Relaxed structures: P213 PdGa(110) on Pm-3m TbZn(110)

1 cell of PdGa(110) on 2 of TbZn(110), with [001] along [1-10]; the film is strained by +2.6% and +2.6% in the plane and −2.5% along its normal. The learned potential PET-MAD placed the film on the substrate, for up to three pairs of terminations. DFT then relaxed up to 6 Å on each side of the interface, with the rest of the substrate held and the rest of the film rigid, and the same atoms of each slab alone.

The interface (16 Ga, 16 Pd, 10 Tb and 10 Zn atoms), relaxed in r2SCAN+rVV10:
52
Lattice="0 5.0151 0 -7.0925 0 0 0 0 38.4" pbc="T T F"
Zn -5.322 2.501 7.14
Zn -1.775 2.501 7.14
Tb -3.549 5.01 7.076
Tb -0.003 5.01 7.076
Zn -5.316 0 9.525
Zn -1.769 0 9.525
Tb -7.09 2.504 9.583
Tb -3.544 2.504 9.583
Tb -3.546 0 12.077
Tb 0 0 12.077
Zn -5.319 2.508 12.077
Zn -1.773 2.508 12.077
Tb -3.565 2.509 14.488
Zn -5.425 4.995 14.637
Zn -1.697 0 14.664
Tb -7.075 2.498 14.708
Tb -3.619 0.025 17.004
Zn -1.942 2.476 16.951
Zn -5.172 2.57 17.012
Tb -0.004 4.993 17.369
Pd -7.044 2.412 18.723
Ga -2.099 3.707 19.227
Pd -2.619 1.224 19.412
Pd -4.603 3.765 19.463
Ga -5.107 1.3 20.078
Pd -0.131 4.892 20.43
Ga -0.831 2.259 21.11
Ga -2.696 4.896 21.546
Pd -3.454 2.429 21.966
Ga -5.546 3.87 22.058
Pd -6.165 1.311 22.738
Pd -0.873 3.859 23.075
Ga -1.529 1.404 23.746
Pd -3.696 4.947 23.783
Ga -4.435 2.345 24.364
Ga -6.179 4.842 24.792
Pd -6.933 2.411 25.42
Ga -1.975 3.919 25.45
Pd -2.661 1.359 26.146
Pd -4.419 3.881 26.381
Ga -5.086 1.405 27.099
Pd -0.143 4.933 27.108
Ga -0.87 2.348 27.75
Ga -2.631 4.827 28.156
Pd -3.384 2.438 28.723
Ga -5.544 3.912 28.74
Pd -6.196 1.363 29.538
Pd -0.89 3.806 29.82
Ga -1.525 1.339 30.386
Pd -3.704 4.982 30.443
Ga -4.312 2.409 31.085
Ga -6.076 4.351 31.364

The strained slab of P213 PdGa(110) alone (16 Ga and 16 Pd atoms), relaxed in r2SCAN+rVV10:
32
Lattice="0 5.0151 0 -7.0925 0 0 0 0 25.6" pbc="T T F"
Ga -2.068 3.805 6.528
Pd -7.034 2.431 6.606
Pd -2.615 1.286 7.097
Pd -4.443 3.787 7.407
Ga -5.071 1.269 7.703
Pd -0.144 4.871 8.05
Ga -0.935 2.201 8.778
Ga -2.714 4.794 9.109
Pd -3.462 2.335 9.711
Ga -5.578 3.851 9.708
Pd -6.224 1.29 10.418
Pd -0.912 3.819 10.697
Ga -1.58 1.353 11.417
Pd -3.727 4.905 11.411
Ga -4.493 2.303 12.02
Ga -6.236 4.801 12.448
Pd -6.99 2.369 13.076
Ga -2.032 3.878 13.105
Pd -2.718 1.317 13.802
Pd -4.477 3.84 14.037
Ga -5.143 1.363 14.755
Pd -0.2 4.891 14.764
Ga -0.927 2.306 15.406
Ga -2.688 4.785 15.812
Pd -3.442 2.397 16.379
Ga -5.601 3.87 16.396
Pd -6.253 1.321 17.194
Pd -0.948 3.764 17.476
Ga -1.582 1.297 18.042
Pd -3.761 4.941 18.099
Ga -4.37 2.367 18.741
Ga -6.133 4.309 19.02

The interface (16 Ga, 16 Pd, 10 Tb and 10 Zn atoms), relaxed in r2SCAN+rVV10:
52
Lattice="0 5.0151 0 -7.0925 0 0 0 0 38.4" pbc="T T F"
Tb -3.549 5.01 6.908
Tb -0.003 5.01 6.908
Zn -5.322 2.501 6.971
Zn -1.775 2.501 6.971
Zn -5.316 0 9.357
Zn -1.769 0 9.357
Tb -7.09 2.504 9.415
Tb -3.544 2.504 9.415
Tb -3.546 0 11.909
Tb 0 0 11.909
Zn -5.319 2.508 11.909
Zn -1.773 2.508 11.909
Tb -3.497 2.497 14.321
Tb -0.011 2.522 14.37
Zn -5.178 4.989 14.687
Zn -1.879 4.991 14.697
Zn -5.161 2.808 16.509
Zn -1.894 2.812 16.764
Tb -7.064 0.155 17.081
Tb -3.498 0.353 17.542
Ga -5.254 3.21 18.85
Ga -1.028 2.286 19.166
Pd -5.864 0.798 19.487
Pd -1.612 4.741 19.785
Pd -3.358 2.207 20.221
Ga -3.977 4.732 20.853
Pd -6.361 3.298 21.029
Ga -0.033 0.7 21.633
Ga -1.696 3.256 21.968
Pd -2.462 0.817 22.591
Ga -4.605 2.283 22.614
Pd -5.245 4.747 23.263
Pd -7.017 2.255 23.625
Pd -2.722 3.325 24.284
Ga -0.605 4.816 24.259
Ga -3.512 0.72 24.898
Ga -5.256 3.218 25.327
Pd -6.01 0.787 25.955
Ga -1.052 2.295 25.984
Pd -1.709 4.771 26.607
Pd -3.512 2.263 26.943
Pd -6.29 3.3 27.625
Ga -4.159 4.803 27.638
Ga -7.001 0.702 28.268
Ga -1.725 3.211 28.633
Pd -2.443 0.796 29.195
Ga -4.681 2.335 29.485
Pd -5.244 4.795 30.052
Pd -0.016 2.199 30.246
Pd -2.768 3.352 30.889
Ga -0.552 4.702 30.862
Ga -3.385 0.84 31.518

The strained slab of P213 PdGa(110) alone (16 Ga and 16 Pd atoms), relaxed in r2SCAN+rVV10:
32
Lattice="0 5.0151 0 -7.0925 0 0 0 0 25.92" pbc="T T F"
Ga -5.391 3.414 6.571
Pd -5.959 0.904 7.167
Ga -1.095 2.253 7.18
Pd -1.586 4.769 7.812
Pd -3.473 2.357 8.035
Ga -4.013 4.918 8.564
Pd -6.259 3.391 8.899
Ga -6.999 0.788 9.428
Ga -1.7 3.296 9.811
Pd -2.429 0.883 10.438
Ga -4.54 2.363 10.451
Pd -5.201 4.819 11.127
Pd -6.997 2.31 11.458
Pd -2.683 3.394 12.126
Ga -0.566 4.886 12.102
Ga -3.474 0.79 12.741
Ga -5.217 3.287 13.169
Pd -5.971 0.856 13.797
Ga -1.013 2.364 13.826
Pd -1.671 4.841 14.45
Pd -3.473 2.333 14.786
Pd -6.251 3.37 15.467
Ga -4.121 4.873 15.48
Ga -6.962 0.772 16.111
Ga -1.686 3.28 16.475
Pd -2.405 0.865 17.037
Ga -4.642 2.405 17.327
Pd -5.205 4.864 17.895
Pd -7.07 2.269 18.088
Pd -2.729 3.422 18.732
Ga -0.513 4.771 18.704
Ga -3.346 0.91 19.361

The interface (16 Ga, 16 Pd, 10 Tb and 10 Zn atoms), relaxed in r2SCAN+rVV10:
52
Lattice="0 5.0151 0 -7.0925 0 0 0 0 38.4" pbc="T T F"
Zn -5.322 2.501 7.235
Zn -1.775 2.501 7.235
Tb -3.549 5.01 7.172
Tb -0.003 5.01 7.172
Zn -5.316 0 9.621
Zn -1.769 0 9.621
Tb -7.09 2.504 9.679
Tb -3.544 2.504 9.679
Tb -3.546 0 12.173
Tb 0 0 12.173
Zn -5.319 2.508 12.173
Zn -1.773 2.508 12.173
Zn -1.789 0.003 14.611
Tb -0.06 2.509 14.647
Tb -3.509 2.509 14.748
Zn -5.26 0.011 14.771
Zn -5.455 2.525 16.957
Tb -7.079 0.018 17.152
Tb -3.349 4.98 17.242
Zn -1.45 2.497 17.509
Ga -3.827 2.387 18.823
Ga -5.326 0.085 19.355
Pd -6.391 2.594 19.499
Ga -1.426 4.027 19.616
Pd -2.061 1.385 20.288
Pd -3.702 3.941 20.786
Pd -6.685 0.04 21.398
Ga -4.478 1.52 21.468
Ga -0.316 2.486 21.9
Ga -2.015 5.012 22.461
Pd -2.785 2.523 23.069
Ga -4.992 3.993 23.106
Pd -5.661 1.44 23.777
Pd -0.313 3.942 24.023
Ga -0.969 1.497 24.729
Pd -3.086 0.005 24.754
Ga -3.876 2.416 25.368
Ga -5.62 4.913 25.797
Pd -6.374 2.483 26.425
Ga -1.416 3.99 26.454
Pd -2.085 1.467 27.105
Pd -3.884 3.936 27.404
Ga -4.508 1.473 28.133
Pd -6.638 4.972 28.088
Ga -0.288 2.405 28.727
Ga -2.073 4.84 29.032
Pd -2.852 2.506 29.752
Ga -5.028 3.919 30.078
Pd -5.649 1.419 30.438
Pd -0.389 3.939 30.704
Pd -3.101 0.08 31.191
Ga -0.968 1.456 31.256

The strained slab of P213 PdGa(110) alone (16 Ga and 16 Pd atoms), relaxed in r2SCAN+rVV10:
32
Lattice="0 5.0151 0 -7.0925 0 0 0 0 25.6" pbc="T T F"
Ga -3.944 1.835 6.615
Ga -5.683 4.917 6.871
Pd -6.298 2.498 7.493
Ga -1.378 3.881 7.533
Pd -2.021 1.329 8.091
Pd -3.766 3.9 8.406
Pd -6.627 0.03 9.206
Ga -4.448 1.442 9.23
Ga -0.309 2.401 9.779
Ga -2.043 4.936 10.206
Pd -2.792 2.507 10.827
Ga -4.932 3.973 10.853
Pd -5.595 1.42 11.575
Pd -0.268 3.935 11.796
Ga -0.923 1.49 12.503
Pd -3.04 5.013 12.527
Ga -3.831 2.409 13.142
Ga -5.574 4.906 13.57
Pd -6.328 2.475 14.198
Ga -1.37 3.983 14.227
Pd -2.039 1.46 14.878
Pd -3.839 3.929 15.177
Ga -4.462 1.466 15.907
Pd -6.592 4.965 15.862
Ga -0.243 2.398 16.5
Ga -2.027 4.833 16.806
Pd -2.807 2.499 17.526
Ga -4.983 3.911 17.851
Pd -5.604 1.411 18.212
Pd -0.343 3.932 18.477
Pd -3.055 0.072 18.964
Ga -0.922 1.449 19.03
